Relaxed point defects in ZnH2C4O4 (C2/c)

Each is one defect in a periodic cell, named by the atoms that it adds and removes. Nearby atoms may have rearranged, and its site needn't be the most stable one. Unless it was free, the lattice is the bulk crystal's, which may come from another functional.

Cu in place of one Zn atom (C32CuH16O32Zn7, charge -1), loosely relaxed in r2SCAN:
88
Lattice="8.2414 -5.2958 -0.0401 8.2414 5.2958 -0.0401 -2.8073 0 10.9984" pbc="T T T"
C 9.779 -4.196 0.337
H 8.802 -3.725 0.318
C 5.669 -1.522 0.347
C 13.924 -1.528 0.32
H 4.709 -1.019 0.314
H 12.96 -1.034 0.293
C 9.802 1.118 0.331
H 8.839 1.612 0.301
O 6.875 -3.338 1.233
C 5.804 -2.678 1.263
O 11.048 -0.668 1.258
O 2.851 -0.642 1.305
C 1.707 -0.054 1.292
C 9.96 -0.018 1.273
O 6.929 1.988 1.287
C 5.834 2.635 1.303
O 4.828 -2.979 2.044
O 0.749 -0.414 2.023
O 9.004 -0.311 2.061
O 4.879 2.33 2.083
Cu 7.538 -4.484 2.703
Zn 3.418 -1.844 2.707
Zn 11.663 -1.85 2.708
Zn 7.54 0.792 2.707
O 10.204 2.331 3.334
O 10.249 -2.986 3.373
O 14.332 -0.41 3.386
O 6.078 -0.311 3.355
O 12.231 -0.648 4.119
C 13.373 -0.057 4.12
C 5.122 -0.019 4.144
O 8.153 1.988 4.127
C 9.247 2.636 4.113
O 8.2 -3.344 4.178
C 9.27 -2.683 4.151
O 4.035 -0.669 4.161
C 5.287 -4.202 5.081
H 6.26 -3.723 5.099
C 1.159 -1.527 5.096
C 9.412 -1.528 5.067
H 2.122 -1.033 5.123
H 10.372 -1.026 5.1
C 5.278 1.116 5.086
H 6.241 1.612 5.117
H 7.435 -1.609 5.802
C 8.395 -1.109 5.833
H 3.304 1.043 5.819
H 11.559 1.048 5.776
C 12.525 1.537 5.81
H 7.428 3.696 5.79
C 8.393 4.185 5.827
C 4.268 1.535 5.854
C 4.431 -2.63 6.786
O 5.525 -1.982 6.784
C 0.31 0.016 6.813
C 8.544 0.019 6.769
O 1.41 0.65 6.821
O 9.637 0.672 6.767
C 4.418 2.666 6.8
O 5.518 3.301 6.802
O 3.472 -2.322 7.571
O -0.65 0.321 7.594
O 7.587 0.329 7.555
O 3.458 2.973 7.577
Zn 6.136 -0.791 8.209
Zn 2.004 1.86 8.234
Zn 10.266 1.859 8.183
Zn 6.135 4.513 8.208
O 8.793 -2.326 8.844
O 12.922 0.324 8.817
O 8.808 2.971 8.836
O 4.682 0.33 8.852
C 7.834 -2.629 9.631
O 6.741 -1.979 9.63
C 3.726 0.027 9.642
C 11.964 0.018 9.599
O 10.863 0.65 9.592
C 7.85 2.666 9.617
O 6.752 3.303 9.615
O 2.633 0.679 9.65
H 4.837 -1.602 10.609
C 3.877 -1.101 10.578
H 8.97 1.044 10.597
C -0.262 1.541 10.612
C 8.005 1.535 10.562
H 4.845 3.699 10.624
C 3.879 4.187 10.586
H 0.706 1.056 10.651

Cu in place of one Zn atom (C32CuH16O32Zn7, charge +1), loosely relaxed in r2SCAN:
88
Lattice="8.2414 -5.2958 -0.0401 8.2414 5.2958 -0.0401 -2.8073 0 10.9984" pbc="T T T"
C 9.884 -4.012 0.312
H 8.942 -3.478 0.313
C 5.699 -1.691 0.307
C 13.9 -1.539 0.307
H 4.729 -1.198 0.271
H 12.938 -1.039 0.282
C 9.773 1.122 0.349
H 8.813 1.625 0.334
O 6.826 -3.577 1.193
C 5.78 -2.831 1.258
O 2.775 -0.6 1.268
O 11.049 -0.629 1.296
C 9.939 -0.009 1.291
C 1.781 0.179 1.296
O 6.914 1.997 1.301
C 5.828 2.654 1.323
O 4.835 -3.011 2.076
O 8.983 -0.336 2.065
O 0.864 -0.011 2.176
O 4.9 2.395 2.16
Cu 7.538 -4.538 2.712
Zn 3.423 -1.802 2.714
Zn 11.655 -1.801 2.7
Zn 7.538 0.796 2.706
O 14.223 -0.016 3.248
O 10.17 2.396 3.25
O 10.244 -3.017 3.347
O 6.087 -0.332 3.343
O 4.017 -0.614 4.109
O 12.298 -0.59 4.137
C 5.13 0 4.114
C 13.3 0.178 4.121
O 8.17 1.976 4.131
C 9.252 2.64 4.102
O 8.27 -3.613 4.243
C 9.311 -2.86 4.182
C 5.19 -4.014 5.108
H 6.144 -3.502 5.14
C 1.184 -1.555 5.118
H 2.143 -1.05 5.137
C 5.293 1.132 5.056
H 6.25 1.641 5.061
C 9.406 -1.736 5.152
H 10.396 -1.296 5.246
H 7.375 -1.643 5.758
C 8.373 -1.226 5.826
H 11.468 1.12 5.816
C 4.175 -3.65 5.893
H 3.354 1 5.873
C 4.305 1.52 5.869
H 7.469 3.631 5.86
C 8.43 4.131 5.881
C 8.549 -0.053 6.727
O 9.667 0.545 6.729
O 5.415 -1.883 6.816
C 4.468 2.652 6.812
O 5.543 3.325 6.765
C 4.328 -2.534 6.859
C 0.35 -0.031 6.867
O 1.462 0.581 6.876
O 7.582 0.323 7.46
O -0.621 0.31 7.616
O 3.532 2.925 7.631
O 3.382 -2.287 7.667
Zn 6.136 -0.72 8.204
Zn 10.179 1.795 8.162
Zn 6.136 4.506 8.213
Zn 2.098 1.792 8.266
O 8.884 -2.288 8.744
O 12.891 0.313 8.792
O 8.736 2.922 8.786
O 4.695 0.322 8.937
C 7.934 -2.555 9.54
O 6.851 -1.895 9.576
C 11.929 -0.008 9.563
O 10.822 0.613 9.566
C 7.8 2.653 9.605
O 6.724 3.326 9.649
C 3.736 -0.041 9.687
O 2.625 0.57 9.713
C 7.962 1.521 10.55
C -0.16 1.621 10.541
H 4.885 -1.691 10.582
C 3.906 -1.225 10.574
H 8.918 1.01 10.558
H 0.775 1.073 10.552
H 4.812 3.658 10.578
C 3.849 4.156 10.551

Cu in place of one Zn atom (C32CuH16O32Zn7, atomic moments summing to 1 μB), loosely relaxed in r2SCAN:
88
Lattice="8.2414 -5.2958 -0.0401 8.2414 5.2958 -0.0401 -2.8073 0 10.9984" pbc="T T T"
C 9.872 -4.101 0.328
H 8.902 -3.618 0.302
C 5.705 -1.613 0.343
C 13.908 -1.532 0.316
H 4.749 -1.099 0.324
H 12.944 -1.04 0.283
C 9.786 1.116 0.339
H 8.822 1.611 0.314
O 6.853 -3.495 1.214
C 5.81 -2.774 1.264
O 11.046 -0.655 1.272
O 2.864 -0.613 1.279
C 9.949 -0.016 1.282
C 1.799 0.075 1.312
O 6.919 1.999 1.301
C 5.827 2.649 1.32
O 4.844 -3.009 2.063
O 8.997 -0.321 2.07
O 0.861 -0.176 2.132
O 4.887 2.371 2.133
Cu 7.54 -4.608 2.709
Zn 3.443 -1.824 2.707
Zn 11.636 -1.828 2.711
Zn 7.54 0.793 2.709
O 6.086 -0.323 3.347
O 14.22 -0.178 3.285
O 10.188 2.375 3.286
O 10.225 -3.012 3.353
O 4.036 -0.655 4.147
O 12.219 -0.616 4.138
C 5.133 -0.018 4.135
C 13.284 0.073 4.106
O 8.158 2 4.116
C 9.248 2.652 4.098
O 8.223 -3.5 4.204
C 9.263 -2.775 4.155
C 5.204 -4.1 5.089
H 6.172 -3.614 5.108
C 9.383 -1.616 5.075
C 1.172 -1.531 5.103
H 10.339 -1.103 5.091
H 2.136 -1.038 5.135
C 5.292 1.112 5.081
H 6.256 1.608 5.107
H 7.408 -1.674 5.832
C 8.374 -1.182 5.835
H 3.328 1.031 5.84
H 11.48 1.098 5.796
C 12.441 1.599 5.829
H 7.44 3.688 5.806
C 8.408 4.174 5.843
C 4.291 1.528 5.862
C 8.529 -0.018 6.744
O 9.63 0.614 6.729
C 4.361 -2.578 6.824
O 5.456 -1.937 6.803
C 0.333 -0.002 6.841
C 4.45 2.659 6.807
O 5.538 3.315 6.78
O 1.444 0.612 6.858
O 7.573 0.323 7.513
O 3.416 -2.297 7.628
O -0.632 0.316 7.61
O 3.506 2.947 7.61
Zn 6.138 -0.778 8.207
Zn 10.21 1.827 8.16
Zn 6.137 4.51 8.209
Zn 2.06 1.829 8.258
O 8.857 -2.296 8.79
O 12.904 0.317 8.805
O 8.763 2.945 8.808
O 4.7 0.324 8.902
C 7.913 -2.574 9.596
O 6.817 -1.934 9.613
C 11.94 0.001 9.576
O 10.83 0.616 9.562
C 7.82 2.659 9.613
O 6.734 3.316 9.64
C 3.744 -0.01 9.675
O 2.643 0.623 9.693
H 4.872 -1.665 10.589
C 3.906 -1.174 10.583
H 8.945 1.032 10.58
H 0.793 1.108 10.632
C 7.982 1.528 10.558
C -0.17 1.604 10.592
H 4.831 3.691 10.612
C 3.862 4.176 10.574

B in place of one C atom (BC31H16O32Zn8, charge -1), loosely relaxed in r2SCAN:
88
Lattice="8.2414 -5.2958 -0.0401 8.2414 5.2958 -0.0401 -2.8073 0 10.9984" pbc="T T T"
C 9.801 -4.187 0.315
H 8.842 -3.683 0.29
C 13.913 -1.544 0.321
H 4.715 -1.02 0.333
H 12.95 -1.05 0.293
C 9.781 1.094 0.335
H 8.817 1.588 0.304
C 5.676 -1.52 0.358
O 6.908 -3.312 1.285
C 5.819 -2.658 1.298
O 2.8 -0.664 1.308
O 11.04 -0.669 1.284
C 1.704 -0.022 1.296
C 9.935 -0.042 1.272
O 6.916 1.975 1.292
C 5.822 2.62 1.302
O 8.965 -0.366 2.029
O 4.859 -2.949 2.082
O 0.736 -0.328 2.067
O 4.866 2.318 2.089
Zn 7.54 -4.51 2.708
Zn 11.658 -1.866 2.7
Zn 7.538 0.78 2.708
Zn 3.392 -1.842 2.754
O 10.202 -2.978 3.344
O 14.306 -0.309 3.298
O 10.214 2.282 3.302
O 6.077 -0.313 3.365
O 8.125 -3.268 4.085
C 9.24 -2.666 4.12
O 12.269 -0.661 4.115
O 4.022 -0.636 4.15
C 13.365 -0.018 4.103
O 8.186 1.902 4.13
C 9.264 2.584 4.109
C 5.121 -0.001 4.151
C 9.393 3.721 5.027
C 5.284 -4.191 5.098
H 6.257 -3.716 5.148
C 9.405 -1.547 5.076
H 2.117 -1.082 5.102
H 10.373 -1.062 5.116
C 5.283 1.123 5.104
H 6.25 1.614 5.125
H 7.427 3.654 5.675
H 7.432 -1.619 5.811
C 8.396 -1.126 5.843
H 11.545 1.052 5.776
C 12.513 1.538 5.814
C 8.371 4.187 5.761
H 3.311 1.055 5.893
C 4.288 1.537 5.897
O 1.475 0.799 6.706
C 4.43 -2.631 6.804
O 5.513 -1.968 6.768
C 8.556 0.003 6.787
B 0.3 0.134 6.792
O 9.654 0.641 6.783
C 4.461 2.674 6.848
O 5.561 3.302 6.827
O 3.495 -2.352 7.619
O 7.6 0.311 7.569
O 3.515 2.988 7.639
O -0.69 0.461 7.66
Zn 6.137 -0.805 8.205
Zn 1.992 1.835 8.154
Zn 10.251 1.857 8.192
Zn 6.227 4.578 8.182
O 12.904 0.306 8.818
O 8.859 -2.277 8.906
O 4.705 0.322 8.866
O 8.802 2.96 8.863
C 7.868 -2.631 9.612
O 6.758 -2.005 9.607
C 11.952 0.007 9.596
O 10.85 0.647 9.614
C 7.829 2.655 9.627
O 6.738 3.295 9.628
C 3.738 0.047 9.652
O 2.668 0.719 9.677
H 4.837 -1.605 10.611
C 3.877 -1.101 10.587
H 0.718 1.005 10.59
H 8.947 1.02 10.59
C -0.242 1.507 10.57
C 7.982 1.512 10.564
H 4.829 3.673 10.595
C 3.865 4.168 10.58

B in place of one C atom (BC31H16O32Zn8, charge +1), loosely relaxed in r2SCAN:
88
Lattice="8.2414 -5.2958 -0.0401 8.2414 5.2958 -0.0401 -2.8073 0 10.9984" pbc="T T T"
C 13.876 -1.461 0.344
H 12.888 -1.019 0.264
C 9.764 1.192 0.301
H 8.788 1.66 0.25
C 9.842 -4.168 0.404
H 8.892 -3.643 0.396
C 5.739 -1.524 0.487
H 4.77 -1.039 0.451
O 11.039 -0.577 1.212
C 9.913 0.019 1.194
O 2.819 -0.688 1.347
O 6.883 2.037 1.288
C 5.793 2.681 1.311
C 1.746 -0.019 1.369
C 5.904 -2.618 1.469
O 7.066 -3.134 1.595
O 8.932 -0.371 1.898
O 4.909 -3.019 2.143
O 4.831 2.372 2.089
O 0.79 -0.309 2.166
Zn 11.671 -1.72 2.617
Zn 7.458 0.701 2.603
Zn 7.522 -4.6 2.732
Zn 3.377 -1.953 2.741
O 5.997 -0.397 3.276
O 14.278 -0.302 3.347
O 10.238 2.143 3.3
O 10.202 -2.871 3.356
C 9.238 2.418 4.05
O 12.208 -0.591 4.1
C 5.077 -0.101 4.107
C 13.301 0.052 4.09
O 8.228 1.636 4.114
O 3.98 -0.734 4.163
C 9.415 -2.663 4.283
O 8.5 -3.649 4.55
C 9.21 3.652 4.824
H 1.842 -1.001 4.86
C 5.192 -4.078 5.026
H 6.11 -3.508 4.962
H 10.285 -0.834 5
H 6.252 1.512 5.009
C 9.412 -1.469 5.109
C 5.285 1.025 5.051
H 7.192 3.327 5.408
C 8.041 3.988 5.393
B 0.447 0.92 5.849
H 11.552 1.011 5.913
C 4.336 1.414 5.91
C 12.482 1.564 5.857
C 8.433 -1.157 5.966
O -0.47 -0.126 6.026
H 3.379 0.91 5.956
H 7.532 -1.753 6.064
O 1.404 1.251 6.636
C 4.416 -2.598 6.836
O 5.54 -2.001 6.84
C 4.548 2.533 6.844
O 5.643 3.19 6.763
C 8.547 0.029 6.864
O 9.643 0.664 6.856
O 3.465 -2.266 7.611
O 7.571 0.335 7.614
O 3.695 2.85 7.734
Zn 10.214 1.961 8.203
Zn 6.149 -0.82 8.276
Zn 2.108 1.811 8.294
Zn 5.775 4.255 8.332
O 12.827 0.357 8.794
O 8.739 3.067 8.813
O 8.859 -2.36 8.884
O 4.705 0.288 8.934
C 7.9 -2.644 9.673
O 6.803 -2.006 9.671
C 3.741 -0.044 9.696
C 11.912 0.152 9.673
O 2.617 0.55 9.664
O 10.863 0.851 9.72
C 7.836 2.795 9.657
O 6.759 3.481 9.737
C 12.091 -0.959 10.643
H 8.962 1.183 10.641
C 7.99 1.658 10.59
H 4.89 -1.624 10.704
C 3.92 -1.143 10.671
H 0.753 0.998 10.677
C -0.197 1.519 10.66
H 4.838 3.896 10.768

B in place of one C atom (BC31H16O32Zn8, charge +3), loosely relaxed in r2SCAN:
88
Lattice="8.2414 -5.2958 -0.0401 8.2414 5.2958 -0.0401 -2.8073 0 10.9984" pbc="T T T"
H 7.697 3.752 0.017
H 12.917 -0.984 0.186
C 5.78 -1.513 0.413
C 13.888 -1.436 0.363
H 4.828 -0.995 0.44
C 9.764 1.334 0.427
H 8.851 1.908 0.545
O 11.013 -0.506 1.235
O 7.086 -3.289 1.274
C 5.987 -2.657 1.311
C 9.916 0.129 1.29
O 6.836 2.103 1.419
C 5.732 2.726 1.381
O 2.82 -0.39 1.718
C 1.681 -0.343 1.964
O 5.07 -3.017 2.137
O 8.967 -0.217 2.058
O 4.74 2.426 2.108
O 0.554 -0.384 2.266
Zn 11.488 -1.771 2.638
Zn 7.508 0.85 2.737
Zn 7.329 -4.288 2.896
Zn 3.763 -2.088 3.095
O 10.051 -2.905 3.332
O 10.271 2.431 3.311
O 6.1 -0.319 3.407
O 14.253 -0.285 3.414
O 12.152 -0.594 4.118
O 8.233 2.043 4.134
C 9.318 2.674 4.139
C 9.18 -2.627 4.213
C 5.185 -0.016 4.227
C 13.265 -0.018 4.163
O 8.109 -3.322 4.341
O 4.13 -0.731 4.357
H 6.127 1.855 4.885
C 9.369 -1.493 5.144
H 10.333 -1.001 5.13
C 5.292 1.189 5.065
C 5.198 -4.198 5.217
H 6.138 -3.64 5.199
C 1.235 -1.519 5.168
H 2.223 -1.085 5.29
H 7.442 3.818 5.694
C 0.186 -1.04 5.848
H 7.419 -1.566 5.941
C 8.385 -1.074 5.947
H 11.476 0.99 6
C 4.382 1.465 6.006
C 12.44 1.505 6.004
H 3.547 0.803 6.203
O 5.465 3.482 6.528
O 5.409 -1.9 6.785
O 9.637 0.722 6.85
C 4.458 2.726 6.751
C 4.334 -2.543 6.89
C 0.388 0.002 6.854
C 8.555 0.047 6.897
O 1.454 0.561 7.072
Zn 13.692 -0.055 7.17
O 3.535 3.092 7.548
O 3.362 -2.206 7.63
O -0.737 0.261 7.596
O 7.643 0.318 7.738
Zn 10.122 1.978 8.221
Zn 6.142 -0.778 8.269
Zn 2.223 1.972 8.395
O 8.805 -2.43 8.801
O 4.753 0.385 8.933
O 8.787 3.208 8.95
C 7.718 -3.054 8.996
C -0.528 0.71 9.02
O 13.464 0.087 9.097
O 6.606 -2.48 9.159
H 0.462 0.341 9.3
O 11.296 0.659 9.316
C 12.24 -0.016 9.712
C 3.806 0.076 9.726
O 2.723 0.736 9.784
C 7.863 2.947 9.772
B -1.636 -0.056 9.894
O 6.868 3.749 10.009
H 8.795 1.093 10.436
H 4.916 -1.616 10.618
C 3.965 -1.091 10.622
C 7.906 1.706 10.56
C 3.965 4.264 10.796
H -1.743 0.447 10.98

B in place of one C atom (BC31H16O32Zn8, atomic moments summing to 0.6 μB), loosely relaxed in r2SCAN:
88
Lattice="8.2414 -5.2958 -0.0401 8.2414 5.2958 -0.0401 -2.8073 0 10.9984" pbc="T T T"
H 12.895 -0.997 0.288
C 9.777 1.19 0.302
H 8.802 1.659 0.255
C 9.851 -4.163 0.434
H 8.91 -3.626 0.439
C 13.882 -1.441 0.355
H 4.779 -1.056 0.441
C 5.747 -1.541 0.478
O 11.039 -0.568 1.24
C 9.911 0.016 1.196
O 6.887 2.043 1.282
C 5.799 2.696 1.317
O 2.813 -0.693 1.36
C 1.74 -0.019 1.393
C 5.913 -2.621 1.477
O 7.075 -3.126 1.618
O 8.909 -0.381 1.864
O 4.906 -3.01 2.144
O 4.838 2.391 2.089
O 0.775 -0.316 2.17
Zn 7.457 0.69 2.596
Zn 11.596 -1.781 2.661
Zn 3.379 -1.953 2.754
Zn 7.606 -4.513 2.859
O 5.96 -0.371 3.244
O 14.315 -0.26 3.346
O 10.232 2.145 3.287
O 10.236 -2.968 3.36
C 9.23 2.432 4.032
O 12.241 -0.59 4.075
C 5.064 -0.101 4.109
C 13.322 0.066 4.08
O 8.206 1.671 4.075
O 3.981 -0.757 4.188
C 9.422 -2.635 4.292
O 8.484 -3.673 4.581
H 10.179 -0.756 4.841
C 9.203 3.651 4.823
H 1.835 -1.001 4.868
C 5.193 -4.071 5.034
H 6.106 -3.489 4.992
C 9.367 -1.455 5.007
H 6.256 1.492 5.022
C 5.284 1.016 5.058
H 7.192 3.321 5.389
C 8.033 3.992 5.39
B 0.455 0.919 5.864
H 3.36 0.933 5.942
H 11.542 0.992 5.901
C 4.326 1.42 5.9
C 12.47 1.552 5.859
C 8.406 -1.13 5.955
O -0.488 -0.132 6.021
H 7.521 -1.739 6.078
O 1.39 1.178 6.703
O 5.638 3.204 6.738
C 8.546 0.002 6.826
O 9.64 0.682 6.789
C 4.55 2.535 6.832
C 4.397 -2.615 6.851
O 5.52 -2.021 6.871
O 3.435 -2.283 7.612
O 7.613 0.338 7.656
O 3.718 2.841 7.747
Zn 10.175 1.915 8.156
Zn 6.202 -0.811 8.253
Zn 2.112 1.839 8.3
Zn 5.77 4.258 8.319
O 12.833 0.359 8.795
O 8.751 3.076 8.82
O 4.726 0.266 8.929
O 8.909 -2.336 8.962
C 7.841 2.791 9.649
C 7.92 -2.645 9.7
O 6.814 -2.022 9.671
C 3.754 -0.058 9.682
C 11.914 0.157 9.673
O 2.636 0.546 9.654
O 10.868 0.86 9.708
O 6.755 3.468 9.722
C 12.094 -0.949 10.645
H 8.965 1.179 10.625
C 7.994 1.656 10.581
H 4.895 -1.641 10.691
C 3.925 -1.159 10.659
H 0.749 0.977 10.686
C -0.195 1.51 10.676
H 4.839 3.902 10.765

B in place of one C atom (BC31H16O32Zn8, charge +2, atomic moments summing to 0.7 μB), loosely relaxed in r2SCAN:
88
Lattice="8.2414 -5.2958 -0.0401 8.2414 5.2958 -0.0401 -2.8073 0 10.9984" pbc="T T T"
H 12.81 -1.024 0.179
H 8.734 1.636 0.153
C 13.809 -1.433 0.291
C 9.728 1.216 0.258
H 8.918 -3.733 0.458
C 5.753 -1.587 0.48
H 4.783 -1.104 0.454
C 1.62 1.029 0.51
O 11.017 -0.501 1.212
C 9.882 0.071 1.183
O 6.829 2.055 1.192
C 5.741 2.704 1.247
C 5.944 -2.679 1.449
O 2.822 -0.783 1.427
O 7.114 -3.187 1.537
C 1.765 -0.099 1.459
O 8.91 -0.315 1.906
O 4.8 2.398 2.048
O 4.978 -3.099 2.156
O 0.813 -0.357 2.293
Zn 7.378 0.712 2.491
Zn 11.645 -1.691 2.576
Zn 7.474 -4.655 2.669
Zn 3.504 -2.023 2.776
O 5.959 -0.367 3.248
O 10.173 -2.828 3.343
O 10.316 2.077 3.341
O 14.361 -0.387 3.472
O 8.16 1.85 3.925
C 9.274 2.454 3.942
O 12.238 -0.619 4.098
C 5.045 -0.068 4.082
C 13.338 0.001 4.144
O 3.995 -0.775 4.205
C 9.384 -2.594 4.255
O 8.501 -3.617 4.574
H 1.864 -0.892 4.679
H 6.035 1.789 4.709
C 9.27 3.714 4.72
H 10.155 -0.668 4.832
C 5.215 1.122 4.945
H 6.106 -3.508 4.972
C 9.341 -1.361 5.016
C 5.214 -4.116 5.066
C 8.146 4.007 5.515
H 7.401 3.253 5.746
B 0.557 1.01 5.846
C 12.511 1.5 5.917
C 8.419 -1.109 5.956
H 11.603 0.914 6.001
C 4.403 1.349 5.984
H 7.579 -1.774 6.134
O -0.329 -0.126 6.051
H 3.589 0.678 6.22
O 9.541 0.817 6.747
O 1.48 1.302 6.668
O 5.644 3.248 6.704
C 8.507 0.084 6.849
C 4.419 -2.631 6.866
O 5.554 -2.064 6.919
C 4.6 2.518 6.853
O 3.417 -2.238 7.546
O 7.581 0.304 7.684
O 3.787 2.82 7.791
Zn 10.166 2.007 8.193
Zn 5.65 4.271 8.341
Zn 6.193 -0.891 8.353
Zn 2.173 1.826 8.368
O 12.74 0.407 8.763
O 8.658 3.105 8.752
O 8.875 -2.444 8.948
O 4.742 0.241 8.956
O 2.632 0.471 9.648
C 7.775 2.839 9.624
C 7.913 -2.743 9.729
O 6.814 -2.109 9.734
C 3.764 -0.105 9.689
C 11.839 0.209 9.656
O 10.784 0.901 9.697
O 6.688 3.507 9.712
C 12.032 -0.888 10.636
C 7.956 1.729 10.584
H 4.898 -1.698 10.692
C 3.932 -1.208 10.661
H 0.769 0.892 10.722
H 8.946 1.3 10.679
C -0.182 1.414 10.714
H 4.791 3.995 10.786

Ga in place of one Zn atom (C32GaH16O32Zn7, charge +1), loosely relaxed in r2SCAN:
88
Lattice="8.2414 -5.2958 -0.0401 8.2414 5.2958 -0.0401 -2.8073 0 10.9984" pbc="T T T"
C 9.763 -4.17 0.327
H 8.805 -3.67 0.251
C 13.927 -1.545 0.302
H 4.711 -1.06 0.341
H 12.961 -1.054 0.266
C 9.793 1.113 0.331
H 8.83 1.608 0.297
C 5.68 -1.547 0.373
O 6.954 -3.283 1.339
C 5.823 -2.644 1.34
O 11.049 -0.65 1.263
C 1.65 0.025 1.336
C 9.945 -0.018 1.274
O 6.942 1.981 1.279
C 5.848 2.619 1.285
O 2.693 -0.666 1.375
O 4.897 -2.952 2.136
O 8.99 -0.336 2.053
O 0.658 -0.231 2.146
O 4.894 2.314 2.077
Zn 11.681 -1.863 2.626
Ga 7.541 -4.415 2.711
Zn 7.54 0.788 2.709
Zn 3.396 -1.861 2.789
O 10.182 -2.955 3.277
O 14.416 -0.229 3.27
O 10.186 2.314 3.337
O 6.09 -0.336 3.364
O 12.382 -0.67 4.043
O 8.126 -3.289 4.079
C 9.257 -2.649 4.075
C 5.134 -0.017 4.142
C 13.423 0.025 4.08
O 8.137 1.982 4.137
C 9.232 2.62 4.13
O 4.03 -0.649 4.151
C 9.4 -1.553 5.043
C 5.311 -4.168 5.086
C 1.152 -1.545 5.114
H 2.118 -1.053 5.149
H 10.369 -1.066 5.077
C 5.286 1.113 5.085
H 6.249 1.609 5.119
H 6.266 -3.663 5.158
H 7.427 -1.619 5.794
C 8.397 -1.136 5.823
H 3.315 1.027 5.831
H 11.561 1.029 5.756
C 12.524 1.525 5.803
H 7.424 3.678 5.819
C 8.387 4.176 5.844
C 4.277 1.528 5.858
C 4.429 -2.641 6.802
O 5.524 -1.999 6.787
C 0.302 0.018 6.824
C 8.561 -0.006 6.777
O 9.662 0.624 6.76
O 1.393 0.669 6.79
C 4.429 2.662 6.802
O 5.518 3.315 6.776
O 3.469 -2.349 7.58
O -0.648 0.319 7.614
O 7.606 0.297 7.558
O 3.477 2.956 7.594
Zn 6.135 -0.795 8.206
Zn 2.023 1.835 8.228
Zn 10.246 1.832 8.187
Zn 6.136 4.492 8.207
O 8.801 -2.347 8.834
O 12.918 0.319 8.8
O 8.792 2.955 8.817
O 4.662 0.298 8.854
C 7.841 -2.638 9.613
O 6.746 -1.997 9.627
C 3.709 -0.002 9.638
C 11.969 0.018 9.591
O 10.879 0.67 9.626
C 7.842 2.662 9.611
O 6.753 3.316 9.64
O 2.609 0.63 9.658
H 4.846 -1.616 10.619
C 3.876 -1.132 10.592
H 8.956 1.029 10.584
C -0.257 1.53 10.613
C 7.995 1.529 10.557
H 4.849 3.678 10.596
C 3.885 4.176 10.571
H 0.709 1.038 10.667

Ga in place of one Zn atom (C32GaH16O32Zn7, atomic moments summing to 0.6 μB), loosely relaxed in r2SCAN:
88
Lattice="8.2414 -5.2958 -0.0401 8.2414 5.2958 -0.0401 -2.8073 0 10.9984" pbc="T T T"
C 9.76 -4.162 0.349
H 8.81 -3.646 0.287
C 13.924 -1.547 0.307
H 12.957 -1.059 0.272
C 9.793 1.111 0.327
H 8.829 1.605 0.297
C 5.682 -1.548 0.392
H 4.724 -1.041 0.374
O 6.939 -3.308 1.329
C 5.809 -2.645 1.327
O 11.049 -0.652 1.264
C 1.637 0.037 1.336
C 9.947 -0.017 1.272
O 6.942 1.985 1.289
C 5.845 2.622 1.294
O 2.681 -0.667 1.375
O 4.878 -2.978 2.128
O 8.994 -0.327 2.057
O 0.638 -0.234 2.148
O 4.895 2.324 2.092
Zn 11.659 -1.871 2.645
Ga 7.544 -4.396 2.698
Zn 3.413 -1.861 2.75
Zn 7.538 0.781 2.71
O 10.201 -2.983 3.291
O 14.429 -0.217 3.265
O 10.193 2.321 3.333
O 6.087 -0.329 3.372
O 12.387 -0.659 4.025
O 8.134 -3.308 4.081
C 9.267 -2.65 4.089
O 4.023 -0.648 4.143
C 5.126 -0.016 4.144
C 13.427 0.044 4.065
O 8.142 1.984 4.13
C 9.239 2.62 4.125
C 9.391 -1.563 5.032
C 5.303 -4.148 5.06
H 6.252 -3.631 5.124
C 1.157 -1.55 5.114
H 2.121 -1.055 5.145
H 10.351 -1.058 5.056
C 5.276 1.115 5.089
H 6.239 1.611 5.119
H 7.43 -1.653 5.833
C 8.391 -1.156 5.848
H 3.309 1.025 5.842
H 11.556 1.015 5.758
C 12.514 1.523 5.796
H 7.43 3.665 5.826
C 8.393 4.164 5.848
C 4.269 1.527 5.865
C 4.408 -2.648 6.789
O 5.5 -1.998 6.783
C 0.303 0.007 6.825
C 8.549 -0.033 6.78
O 9.655 0.604 6.768
O 1.397 0.65 6.806
C 4.42 2.659 6.811
O 5.51 3.314 6.784
O 3.441 -2.352 7.563
O -0.658 0.318 7.599
O 7.59 0.293 7.56
O 3.47 2.949 7.604
Zn 6.133 -0.815 8.212
Zn 2.014 1.823 8.248
Zn 10.239 1.811 8.176
Zn 6.132 4.5 8.209
O 4.669 0.294 8.85
O 12.907 0.311 8.797
O 8.785 2.945 8.805
O 8.817 -2.338 8.851
C 7.847 -2.656 9.62
O 6.748 -2.01 9.622
C 3.716 -0.021 9.642
C 11.962 0.014 9.596
O 10.872 0.664 9.629
C 7.837 2.657 9.602
O 6.748 3.309 9.629
O 2.617 0.628 9.662
C 7.991 1.526 10.549
H 4.835 -1.648 10.582
C 3.876 -1.145 10.573
H 0.694 1.006 10.635
H 8.953 1.027 10.574
C -0.261 1.515 10.597
H 4.848 3.683 10.602
C 3.882 4.175 10.577
